Relaxed crystal structures

Sr2Pd7ZnP3 (I-4m2), relaxed in r2SCAN:
{"group": "I-4m2", "cell": {"a": 4.177, "c": 26.049}, "sites": [["Sr", "4e", 0, 0, 0.3381], ["Pd", "2a", 0, 0, 0], ["Pd", "4e", 0, 0, 0.2081], ["Pd", "4f", 0, 0.5, 0.0671], ["Pd", "4f", 0, 0.5, 0.5679], ["Zn", "2b", 0, 0, 0.5], ["P", "2c", 0, 0.5, 0.25], ["P", "4e", 0, 0, 0.1159]]}

SrPrCo4P4 (P4/mmm), relaxed in r2SCAN:
{"group": "P4/mmm", "cell": {"a": 3.814, "c": 11.004}, "sites": [["Sr", "1a", 0, 0, 0], ["Pr", "1d", 0.5, 0.5, 0.5], ["Co", "4i", 0, 0.5, 0.2584], ["P", "2g", 0, 0, 0.3578], ["P", "2h", 0.5, 0.5, 0.1586]]}

Sr3Pd2Zn2P4 (P-3m1), relaxed in r2SCAN:
{"group": "P-3m1", "cell": {"a": 4.114, "c": 16.04}, "sites": [["Sr", "1a", 0, 0, 0], ["Sr", "2c", 0, 0, 0.2791], ["Pd", "2d", "1/3", "2/3", 0.139], ["Zn", "2d", "1/3", "2/3", 0.557], ["P", "2d", "1/3", "2/3", 0.4012], ["P", "2d", "1/3", "2/3", 0.8592]]}

SrCu5P2 (Immm), relaxed in r2SCAN:
{"group": "Immm", "cell": {"a": 3.942, "b": 6.665, "c": 9.112}, "sites": [["Sr", "2a", 0, 0, 0], ["Cu", "2d", 0.5, 0, 0.5], ["Cu", "8l", 0, 0.181, 0.349], ["P", "4j", 0.5, 0, 0.253]]}

SrCu5P2 (R-3m), relaxed in r2SCAN:
{"group": "R-3m", "cell": {"a": 3.905, "c": 30.556}, "sites": [["Sr", "3a", 0, 0, 0], ["Cu", "3b", 0, 0, 0.5], ["Cu", "6c", 0, 0, 0.4179], ["Cu", "6c", 0, 0, 0.1929], ["P", "6c", 0, 0, 0.266]]}

Sr2P (Fd-3m), relaxed in r2SCAN:
{"group": "Fd-3m", "origin": 2, "cell": {"a": 12.648}, "sites": [["Sr", "32e", 0.2379, 0.2379, 0.2379], ["P", "16c", 0, 0, 0]]}

Sr2P (R-3m), relaxed in r2SCAN:
{"group": "R-3m", "cell": {"a": 4.486, "c": 21.456}, "sites": [["P", "3a", 0, 0, 0], ["Sr", "6c", 0, 0, 0.2613]]}
